Relaxed structures from a DFT study of CH3CH2CH2 adsorbed on Al/Sc-terminated Al3Sc(111)

They can include metastable forms and reference structures, such as a clean host or a free molecule. Learned potentials proposed many of the starting structures, and made any amorphous part.

A slab (Al48C3H7Sc16), relaxed in rev-vdW-DF2 with the first 32 atoms held:
74
Lattice="11.5808 0 0 -5.7904 10.0292 0 0 0 25" pbc="T T F"
Sc 0 0 6
Al 2.895 0 6
Sc 5.79 0 6
Al 8.686 0 6
Al -1.448 2.507 6
Al 1.448 2.507 6
Al 4.343 2.507 6
Al 7.238 2.507 6
Sc -2.895 5.015 6
Al 0 5.015 6
Sc 2.895 5.015 6
Al 5.79 5.015 6
Al -4.343 7.522 6
Al -1.448 7.522 6
Al 1.448 7.522 6
Al 4.343 7.522 6
Al 1.448 0.836 8.364
Al 4.343 0.836 8.364
Al 7.238 0.836 8.364
Al 10.133 0.836 8.364
Sc 0 3.343 8.364
Al 2.895 3.343 8.364
Sc 5.79 3.343 8.364
Al 8.686 3.343 8.364
Al -1.448 5.85 8.364
Al 1.448 5.85 8.364
Al 4.343 5.85 8.364
Al 7.238 5.85 8.364
Sc -2.895 8.358 8.364
Al 0 8.358 8.364
Sc 2.895 8.358 8.364
Al 5.79 8.358 8.364
Al -0.018 1.69 10.734
Al 5.801 1.692 10.745
Sc 8.69 1.67 10.726
Sc -0.017 6.705 10.689
Sc 5.788 6.695 10.713
Sc 2.884 1.687 10.755
Al -1.442 4.175 10.753
Al 1.408 4.165 10.832
Al 4.347 4.187 10.772
Al 7.193 4.156 10.773
Al -2.907 6.73 10.764
Al 2.884 6.682 10.804
Al -4.327 9.192 10.757
Al -1.488 9.184 10.77
Al 1.475 9.178 10.762
Al 4.3 9.163 10.769
Sc 11.577 -0.001 13.036
Al 4.493 2.484 13.086
Al -0.096 5.048 13.119
Sc 8.666 5.018 13.051
Sc 0.013 10.014 13.054
Al -1.404 2.522 13.222
Al 5.805 4.988 13.19
Al 1.458 7.545 13.183
Al 4.332 7.541 13.233
Al -2.916 10.004 13.235
Al 2.897 9.992 13.248
Al 1.418 2.497 13.309
Al 7.263 2.501 13.269
Sc 2.863 4.948 13.259
Al -4.338 7.544 13.252
Al -1.476 7.539 13.257
C 2.097 3.332 15.16
H 3.775 4.742 15.286
H 2.143 5.521 15.3
H 2.704 2.482 15.522
H 1.093 3.243 15.615
C 2.722 4.628 15.666
C 2.8 4.756 17.187
H 3.262 5.71 17.479
H 3.397 3.935 17.609
H 1.793 4.707 17.626

A slab (Al48C3H7Sc16), relaxed in rev-vdW-DF2 with the first 32 atoms held:
74
Lattice="11.5808 0 0 -5.7904 10.0292 0 0 0 25" pbc="T T F"
Sc 0 0 6
Al 2.895 0 6
Sc 5.79 0 6
Al 8.686 0 6
Al -1.448 2.507 6
Al 1.448 2.507 6
Al 4.343 2.507 6
Al 7.238 2.507 6
Sc -2.895 5.015 6
Al 0 5.015 6
Sc 2.895 5.015 6
Al 5.79 5.015 6
Al -4.343 7.522 6
Al -1.448 7.522 6
Al 1.448 7.522 6
Al 4.343 7.522 6
Al 1.448 0.836 8.364
Al 4.343 0.836 8.364
Al 7.238 0.836 8.364
Al 10.133 0.836 8.364
Sc 0 3.343 8.364
Al 2.895 3.343 8.364
Sc 5.79 3.343 8.364
Al 8.686 3.343 8.364
Al -1.448 5.85 8.364
Al 1.448 5.85 8.364
Al 4.343 5.85 8.364
Al 7.238 5.85 8.364
Sc -2.895 8.358 8.364
Al 0 8.358 8.364
Sc 2.895 8.358 8.364
Al 5.79 8.358 8.364
Sc 2.892 1.679 10.719
Sc 8.671 1.692 10.694
Al -2.885 6.7 10.74
Sc 0.005 6.684 10.727
Al 2.877 6.7 10.737
Al -0.012 1.683 10.79
Al 5.779 1.716 10.768
Al -1.422 4.163 10.764
Al 1.409 4.15 10.77
Al 4.357 4.179 10.762
Al 7.195 4.169 10.774
Sc 5.779 6.707 10.767
Al -4.332 9.201 10.754
Al -1.496 9.168 10.779
Al 1.451 9.194 10.751
Al 4.289 9.176 10.814
Sc 2.888 5.01 13.047
Sc 5.772 0.002 13.051
Al 8.612 0.042 13.134
Sc -2.88 4.996 13.055
Al -4.186 7.514 13.082
Sc 5.764 9.964 13.127
Al -1.431 2.497 13.236
Al 4.351 2.526 13.245
Al -0.002 4.968 13.245
Al 5.771 4.987 13.236
Al 1.5 7.545 13.202
Al -2.906 10.002 13.241
Al 1.426 2.499 13.263
Al 7.205 2.525 13.253
Al -1.418 7.511 13.272
Al 4.327 7.497 13.354
C 5.067 8.39 15.141
H 5.598 9.378 15.199
H 5.842 7.672 15.472
H 3.079 8.979 15.839
H 3.121 6.447 15.918
C 3.964 8.439 16.221
C 3.551 7.061 16.729
H 4.414 6.513 17.138
H 4.333 9.035 17.076
H 2.791 7.141 17.52

A slab (Al48C3H7Sc16), relaxed in rev-vdW-DF2 with the first 32 atoms held:
74
Lattice="11.5808 0 0 -5.7904 10.0292 0 0 0 25" pbc="T T F"
Sc 0 0 6
Al 2.895 0 6
Sc 5.79 0 6
Al 8.686 0 6
Al -1.448 2.507 6
Al 1.448 2.507 6
Al 4.343 2.507 6
Al 7.238 2.507 6
Sc -2.895 5.015 6
Al 0 5.015 6
Sc 2.895 5.015 6
Al 5.79 5.015 6
Al -4.343 7.522 6
Al -1.448 7.522 6
Al 1.448 7.522 6
Al 4.343 7.522 6
Al 1.448 0.836 8.364
Al 4.343 0.836 8.364
Al 7.238 0.836 8.364
Al 10.133 0.836 8.364
Sc 0 3.343 8.364
Al 2.895 3.343 8.364
Sc 5.79 3.343 8.364
Al 8.686 3.343 8.364
Al -1.448 5.85 8.364
Al 1.448 5.85 8.364
Al 4.343 5.85 8.364
Al 7.238 5.85 8.364
Sc -2.895 8.358 8.364
Al 0 8.358 8.364
Sc 2.895 8.358 8.364
Al 5.79 8.358 8.364
Sc 2.907 1.693 10.691
Sc 8.682 1.68 10.713
Al -2.883 6.702 10.732
Sc -0.012 6.684 10.723
Al 2.881 6.712 10.747
Al 0.007 1.669 10.809
Al 5.797 1.717 10.763
Al -1.414 4.151 10.763
Al 1.409 4.161 10.767
Al 4.375 4.175 10.763
Al 7.215 4.176 10.759
Sc 5.798 6.703 10.755
Al -4.312 9.184 10.83
Al -1.467 9.19 10.758
Al 1.481 9.174 10.765
Al 4.327 9.198 10.78
Sc 5.806 0.007 13.047
Sc -2.893 5.015 13.036
Sc 2.879 5.001 13.048
Al 2.976 0.035 13.125
Al 4.192 7.493 13.097
Al -1.432 2.535 13.228
Al 1.441 2.526 13.199
Al -0.012 4.981 13.247
Al 5.794 4.994 13.236
Al -1.485 7.531 13.225
Al 2.865 10.004 13.192
Al 4.372 2.534 13.255
Al 7.236 2.518 13.261
Al -4.309 7.528 13.298
Al 1.427 7.528 13.252
Sc 5.823 9.964 13.267
C 6.593 8.341 15.16
H 0.752 0.5 15.301
H 4.913 9.743 15.303
H 5.987 7.49 15.52
H -3.983 8.251 15.611
C 5.969 9.635 15.673
C 5.913 9.764 17.194
H -0.342 0.686 17.492
H 5.328 8.939 17.626
H -4.654 9.723 17.618

A slab (Al48C3H7Sc16), relaxed in rev-vdW-DF2 with the first 32 atoms held:
74
Lattice="11.5808 0 0 -5.7904 10.0292 0 0 0 25" pbc="T T F"
Sc 0 0 6
Al 2.895 0 6
Sc 5.79 0 6
Al 8.686 0 6
Al -1.448 2.507 6
Al 1.448 2.507 6
Al 4.343 2.507 6
Al 7.238 2.507 6
Sc -2.895 5.015 6
Al 0 5.015 6
Sc 2.895 5.015 6
Al 5.79 5.015 6
Al -4.343 7.522 6
Al -1.448 7.522 6
Al 1.448 7.522 6
Al 4.343 7.522 6
Al 1.448 0.836 8.364
Al 4.343 0.836 8.364
Al 7.238 0.836 8.364
Al 10.133 0.836 8.364
Sc 0 3.343 8.364
Al 2.895 3.343 8.364
Sc 5.79 3.343 8.364
Al 8.686 3.343 8.364
Al -1.448 5.85 8.364
Al 1.448 5.85 8.364
Al 4.343 5.85 8.364
Al 7.238 5.85 8.364
Sc -2.895 8.358 8.364
Al 0 8.358 8.364
Sc 2.895 8.358 8.364
Al 5.79 8.358 8.364
Sc 2.887 1.669 10.718
Al 7.214 4.181 10.743
Sc -0.014 6.666 10.696
Sc 5.787 6.699 10.723
Al 4.338 9.178 10.735
Al -0.011 1.692 10.764
Al 5.775 1.688 10.761
Sc 8.67 1.654 10.765
Al 1.412 4.15 10.766
Al -1.428 4.151 10.768
Al 4.378 4.158 10.769
Al -2.899 6.727 10.769
Al 2.888 6.7 10.755
Al -4.305 9.181 10.763
Al -1.456 9.181 10.793
Al 1.482 9.164 10.811
Sc 0.007 -0.001 13.047
Sc 2.898 5 13.046
Sc 5.858 0.01 13.133
Al 7.172 2.648 13.094
Sc -2.89 5.039 13.051
Al 1.441 7.451 13.139
Al -1.425 2.512 13.237
Al 4.362 2.523 13.243
Al -0.005 4.972 13.249
Al -4.311 7.553 13.246
Al 4.306 7.554 13.203
Al 1.439 2.51 13.254
Al 5.776 5.035 13.253
Al -1.442 7.542 13.255
Al -2.882 10.008 13.255
Al 2.916 10.02 13.342
C 7.586 0.189 15.143
H 6.466 0.148 15.206
H 7.819 1.219 15.475
H 2.294 8.201 15.829
H 4.46 9.515 15.893
C 2.317 9.237 16.215
C 3.721 9.574 16.712
H 9.553 0.565 17.124
H 1.625 9.252 17.076
H 4.043 8.873 17.495
